Relaxed surfaces of Ba2GeS4 (Pnma)

Miller indices refer to the conventional cell with roughly a = 9.0 Å, b = 6.9 Å, c = 12.5 Å. A slab's termination, or an adsorbate's site, needn't be the most stable one. Unless it was free, the lattice is the bulk crystal's, which may come from another functional.

A (001) slab (8 Ba, 4 Ge and 16 S atoms), relaxed in r2SCAN:
28
Lattice="6.8756 0 0 0 8.9907 0 0 0 26.3109" pbc="T T F"
Ba 5.157 0.315 8.151
S 3.51 2.939 8.233
S 6.803 2.939 8.233
S 5.157 6.275 8.812
S 1.719 8.787 8.887
Ge 1.719 2.013 9.078
Ba 1.719 5.534 9.182
Ge 5.157 6.954 10.913
Ba 5.157 3.371 11.032
S 1.719 2.749 11.201
S 5.157 0.147 11.262
S 0.056 6.059 11.851
S 3.382 6.059 11.851
Ba 1.719 8.802 12.199
Ba 1.719 4.306 14.112
S 0.056 1.564 14.46
S 3.382 1.564 14.46
S 5.157 4.642 15.049
S 1.719 7.244 15.11
Ba 5.157 7.867 15.279
Ge 5.157 2.458 15.398
Ba 1.719 1.038 17.129
Ge 1.719 6.508 17.233
S 1.719 4.291 17.424
S 5.157 1.78 17.499
S 3.51 7.434 18.078
S 6.803 7.434 18.078
Ba 5.157 4.811 18.16

A (010) slab (16 Ba, 8 Ge and 32 S atoms), relaxed in r2SCAN:
56
Lattice="8.9907 0 0 0 12.4773 0 0 0 29.7085" pbc="T T F"
S 5.956 8.158 8.054
S 1.461 10.558 8.054
Ge 6.803 7.048 9.696
Ba 3.175 8.27 9.728
Ba 7.67 10.446 9.728
Ge 2.308 11.668 9.696
S 1.762 1.34 9.858
S 6.257 4.899 9.858
S 0.018 7.283 9.958
S 4.513 11.433 9.958
Ba 4.642 2.163 10.158
Ba 0.147 4.076 10.158
S 7.511 1.388 11.105
S 3.015 4.85 11.105
S 6.011 8.102 11.537
S 1.515 10.614 11.537
Ge 6.572 0.824 13.027
Ge 2.077 5.415 13.027
Ba 1.108 0.799 13.124
Ba 5.603 5.44 13.124
S 4.394 1.197 13.171
S 8.889 5.042 13.171
S 2.722 7.507 13.306
Ba 8.749 8.375 13.279
Ba 4.254 10.341 13.279
S 7.217 11.209 13.306
S 7.482 1.866 14.732
S 2.987 4.372 14.732
S 6.004 8.105 14.977
S 1.509 10.611 14.977
S 1.774 1.268 16.402
Ba 4.737 2.136 16.43
Ba 0.242 4.102 16.43
S 6.269 4.97 16.402
S 0.101 7.435 16.538
S 4.597 11.281 16.538
Ba 3.387 7.037 16.585
Ba 7.883 11.679 16.585
Ge 6.914 7.063 16.682
Ge 2.418 11.653 16.682
S 7.475 1.863 18.171
S 2.98 4.376 18.171
S 5.975 7.627 18.603
S 1.48 11.089 18.603
Ba 8.844 8.402 19.55
Ba 4.348 10.314 19.55
S 4.477 1.045 19.75
S 8.973 5.194 19.75
S 2.734 7.579 19.85
S 7.229 11.137 19.85
Ge 6.683 0.809 20.013
Ba 1.32 2.032 19.98
Ba 5.816 4.207 19.98
Ge 2.187 5.429 20.013
S 7.53 1.919 21.654
S 3.035 4.32 21.654
